Relaxed surfaces of Ac2Se3 (I-42d)

Miller indices refer to the conventional cell with roughly a = 9.4 Å, c = 28.0 Å. A slab's termination, or an adsorbate's site, needn't be the most stable one. Unless it was free, the lattice is the bulk crystal's, which may come from another functional.

A (001) slab (16 Ac and 24 Se atoms), relaxed in r2SCAN:
40
Lattice="9.3884 0 0 0 9.3884 0 0 0 28.8918" pbc="T T F"
Se 1.749 0.597 7.996
Se 7.639 8.791 7.996
Ac 8.591 2.212 8.498
Ac 0.798 7.177 8.498
Se 1.746 4.156 9.163
Se 7.642 5.232 9.163
Ac 4.694 4.694 10.005
Se 5.425 1.764 10.295
Se 3.964 7.624 10.295
Ac 2.442 1.088 10.876
Ac 6.946 8.3 10.876
Se 8.771 1.706 11.451
Se 0.618 7.682 11.451
Ac 0 4.694 11.969
Se 3.036 4.03 12.594
Se 6.353 5.358 12.594
Ac 6.015 2.238 13.36
Ac 3.374 7.151 13.36
Se 3.108 0.759 14.007
Se 6.281 8.63 14.007
Se 8.63 3.108 14.884
Se 0.759 6.281 14.884
Ac 2.238 3.374 15.532
Ac 7.151 6.015 15.532
Se 5.358 3.036 16.298
Se 4.03 6.353 16.298
Ac 4.694 0 16.923
Se 1.706 0.618 17.441
Se 7.682 8.771 17.441
Ac 8.3 2.442 18.016
Ac 1.088 6.946 18.016
Se 1.764 3.964 18.597
Se 7.624 5.425 18.597
Ac 4.694 4.694 18.886
Se 5.232 1.746 19.729
Se 4.156 7.642 19.729
Ac 2.212 0.798 20.394
Ac 7.177 8.591 20.394
Se 8.791 1.749 20.896
Se 0.597 7.639 20.896

A (001) slab (32 Ac and 48 Se atoms), relaxed in r2SCAN with the first 44 atoms held:
80
Lattice="9.3884 0 0 0 9.3884 0 0 0 42.8923" pbc="T T F"
Se 3.125 0.767 13.992
Se 6.264 8.622 13.992
Se 8.622 3.125 14.9
Se 0.767 6.264 14.9
Ac 2.269 3.385 15.541
Ac 7.12 6.004 15.541
Se 5.368 3.055 16.327
Se 4.02 6.333 16.327
Ac 4.694 0 16.808
Se 1.697 0.688 17.37
Se 7.692 8.7 17.37
Ac 8.256 2.347 17.946
Ac 1.133 7.041 17.946
Se 1.697 4.006 18.522
Se 7.692 5.383 18.522
Ac 4.694 4.694 19.084
Se 5.368 1.639 19.565
Se 4.02 7.749 19.565
Ac 2.269 1.309 20.351
Ac 7.12 8.079 20.351
Se 8.622 1.57 20.992
Se 0.767 7.819 20.992
Se 3.125 3.927 21.9
Se 6.264 5.461 21.9
Ac 6.004 2.426 22.542
Ac 3.385 6.963 22.542
Se 3.055 0.674 23.327
Se 6.333 8.714 23.327
Ac 0 0 23.808
Se 8.7 2.997 24.371
Se 0.688 6.391 24.371
Ac 2.347 3.561 24.946
Ac 7.041 5.827 24.946
Se 5.383 2.997 25.522
Se 4.006 6.391 25.522
Ac 4.694 0 26.084
Se 1.639 0.674 26.565
Se 7.749 8.714 26.565
Ac 8.079 2.426 27.351
Ac 1.309 6.963 27.351
Se 1.57 3.927 27.992
Se 7.819 5.461 27.992
Se 5.461 1.57 28.901
Se 3.927 7.819 28.901
Se 1.748 0.596 7.991
Se 7.64 8.793 7.991
Ac 8.591 2.215 8.497
Ac 0.798 7.174 8.497
Se 1.744 4.154 9.158
Se 7.645 5.234 9.158
Ac 4.694 4.694 9.992
Se 5.43 1.766 10.291
Se 3.958 7.622 10.291
Ac 2.446 1.088 10.869
Ac 6.942 8.3 10.869
Se 8.774 1.706 11.453
Se 0.615 7.683 11.453
Ac 0 4.694 11.973
Se 3.038 4.028 12.579
Se 6.35 5.36 12.579
Ac 6.019 2.253 13.356
Ac 3.369 7.135 13.356
Ac 2.441 1.325 29.537
Ac 6.947 8.063 29.537
Se 8.723 1.656 30.313
Se 0.666 7.732 30.313
Ac 0 4.694 30.919
Se 2.988 4.08 31.44
Se 6.4 5.309 31.44
Ac 5.782 2.248 32.024
Ac 3.606 7.14 32.024
Se 2.928 0.736 32.601
Se 6.46 8.652 32.601
Ac 0 0 32.9
Se 8.849 2.951 33.734
Se 0.54 6.438 33.734
Ac 2.48 3.896 34.395
Ac 6.909 5.492 34.395
Se 5.29 2.946 34.901
Se 4.098 6.442 34.901
